Relaxed structures: In0.125Ga0.875N/In0.25Al0.75N on GaN(0001)

Each layer is strained to the substrate's lattice, and an alloy is one quasirandom cell.

A superlattice of the two layers (Al18Ga20In10N48), relaxed in r2SCAN:
96
Lattice="6.364 0 0 -3.182 5.5114 0 0 0 31.4815" pbc="T T T"
N 1.697 0.834 0.524
N 4.636 0.832 0.515
N 3.168 3.655 0.543
N -0.014 3.756 0.818
In -0.018 1.743 1.301
Ga 3.168 1.817 1.267
Ga -1.641 4.598 1.305
Ga 1.613 4.597 1.304
N -1.714 4.66 3.243
N 1.693 4.661 3.242
N 3.172 1.834 3.275
N -0.01 1.726 3.408
Ga 1.589 0.91 3.996
Ga 4.755 0.911 3.997
In -0.01 3.709 3.984
Ga 3.171 3.678 3.953
N 3.177 3.672 5.926
N 1.593 0.909 5.96
N 4.76 0.909 5.961
N -0.005 3.675 6.108
Ga -0.005 1.818 6.631
Ga 3.177 1.84 6.597
Ga -1.613 4.592 6.637
Ga 1.604 4.592 6.636
N 3.182 1.85 8.546
N 0 1.832 8.596
N -1.606 4.596 8.58
N 1.606 4.596 8.58
Ga 1.608 0.92 9.206
Ga 4.757 0.92 9.205
Ga 0.001 3.69 9.201
Ga 3.183 3.671 9.229
N 1.692 0.883 11.138
N 4.683 0.882 11.136
N 3.187 3.672 11.184
N 0.006 3.783 11.153
Ga 3.189 1.842 11.848
Ga -1.593 4.61 11.816
Ga 1.605 4.61 11.817
In 0.005 1.833 11.902
N 3.195 1.858 13.826
N -1.68 4.657 13.765
N 1.704 4.66 13.766
N 0.011 1.752 14.022
Ga 1.639 0.907 14.524
Ga 4.749 0.908 14.535
Ga 3.194 3.693 14.509
In 0.014 3.752 14.583
N 1.76 0.84 16.463
N 4.641 0.84 16.483
N 3.197 3.675 16.536
N 0.018 3.831 16.698
In 0.025 1.792 17.146
Al 3.194 1.827 17.162
Al -1.593 4.623 17.167
Al 1.626 4.619 17.186
N -1.704 4.7 19.036
N 3.189 1.841 19.121
N 1.731 4.686 19.072
N 0.027 1.717 19.243
Al 3.214 3.709 19.691
Al 1.588 0.906 19.791
Al 4.803 0.93 19.751
In -0.005 3.718 19.805
N 4.911 0.993 21.616
N 3.345 3.76 21.559
N 1.488 0.841 21.715
N -0.108 3.608 21.939
Al 0.003 1.81 22.418
In 3.197 1.857 22.402
Al -1.606 4.598 22.421
In 1.655 4.604 22.454
N -0.014 1.813 24.382
N -1.63 4.589 24.351
N 3.176 1.847 24.529
N 1.598 4.587 24.572
Al 1.585 0.897 24.998
Al -0.033 3.678 24.988
Al 4.756 0.917 25.053
Al 3.188 3.673 25.078
N 1.699 0.841 26.869
N 4.641 0.86 26.908
N -0.029 3.808 26.887
N 3.179 3.664 26.962
Al 3.165 1.822 27.546
Al -1.613 4.602 27.536
Al 1.581 4.601 27.509
In -0.003 1.827 27.596
N -1.731 4.663 29.418
N 1.697 4.657 29.402
N 3.161 1.834 29.474
N -0.015 1.693 29.701
Al 1.605 0.89 30.132
Al 4.725 0.886 30.119
Al 3.164 3.679 30.079
In -0.015 3.728 30.198

A superlattice of the two layers (Al17Ga21In10N48), relaxed in r2SCAN:
96
Lattice="6.364 0 0 -3.182 5.5114 0 0 0 31.4815" pbc="T T T"
N -0.033 1.674 0.552
N -1.742 4.627 0.565
N 3.161 1.817 0.844
N 1.655 4.619 0.829
Ga 1.533 0.878 1.356
Ga 4.779 0.904 1.424
In -0.078 3.615 1.356
Ga 3.178 3.671 1.43
N 1.562 0.898 3.336
N 4.777 0.916 3.378
N 3.186 3.668 3.374
N -0.018 3.655 3.488
Ga 3.164 1.824 3.983
Ga -1.611 4.588 4.049
Ga 1.594 4.585 4.02
Ga -0.005 1.814 4.064
N 3.172 1.838 5.936
N -0.003 1.827 6.015
N -1.608 4.59 5.986
N 1.598 4.586 5.967
Ga 1.608 0.911 6.612
Ga 4.745 0.908 6.598
Ga -0.002 3.689 6.607
Ga 3.175 3.661 6.624
N 1.693 0.875 8.536
N 4.671 0.873 8.526
N 3.182 3.667 8.586
N 0.001 3.784 8.55
Ga -1.596 4.606 9.221
Ga 1.598 4.608 9.222
In -0.003 1.828 9.267
Ga 3.185 1.833 9.252
N 3.192 1.844 11.232
N -1.675 4.658 11.171
N 1.689 4.659 11.171
N 0.005 1.748 11.367
Ga 1.614 0.917 11.92
Ga 4.765 0.914 11.931
Ga 3.189 3.688 11.878
In 0.008 3.723 11.984
N 1.625 0.919 13.873
N 4.766 0.917 13.893
N 3.194 3.672 13.861
N 0.016 3.683 14.101
Ga 0.02 1.798 14.544
Ga 3.189 1.842 14.571
Ga -1.61 4.619 14.566
Ga 1.638 4.612 14.588
N 0.026 1.691 16.47
N -1.701 4.682 16.484
N 1.73 4.667 16.525
N 3.187 1.839 16.572
Al 4.818 0.93 17.116
Al 3.216 3.7 17.118
Al 1.572 0.907 17.158
In -0.005 3.664 17.174
N 4.938 1.017 18.977
N 3.35 3.764 18.97
N 1.48 0.858 19.082
N -0.1 3.614 19.311
Al 0.013 1.825 19.811
In 3.206 1.853 19.769
Al -1.598 4.61 19.795
In 1.657 4.625 19.82
N -1.614 4.602 21.722
N -0.001 1.826 21.761
N 3.192 1.858 21.895
N 1.613 4.601 21.938
Al 1.604 0.908 22.366
Al 4.766 0.926 22.428
Al -0.017 3.696 22.355
Al 3.201 3.684 22.45
N 1.721 0.851 24.228
N -0.013 3.828 24.245
N 4.652 0.87 24.282
N 3.192 3.673 24.342
In 0.019 1.845 24.928
Al 3.176 1.824 24.928
Al -1.591 4.619 24.899
Al 1.588 4.613 24.889
N -1.699 4.68 26.772
N 1.693 4.663 26.789
N 3.167 1.829 26.867
N 0.011 1.713 27.009
Al 3.193 3.696 27.412
Al 1.583 0.894 27.524
Al 4.773 0.912 27.477
In -0.019 3.712 27.592
N 4.873 0.975 29.34
N 3.318 3.736 29.291
N 1.487 0.83 29.436
N -0.127 3.592 29.718
Al -0.014 1.769 30.119
Al -1.64 4.594 30.143
In 3.181 1.842 30.18
In 1.646 4.6 30.208
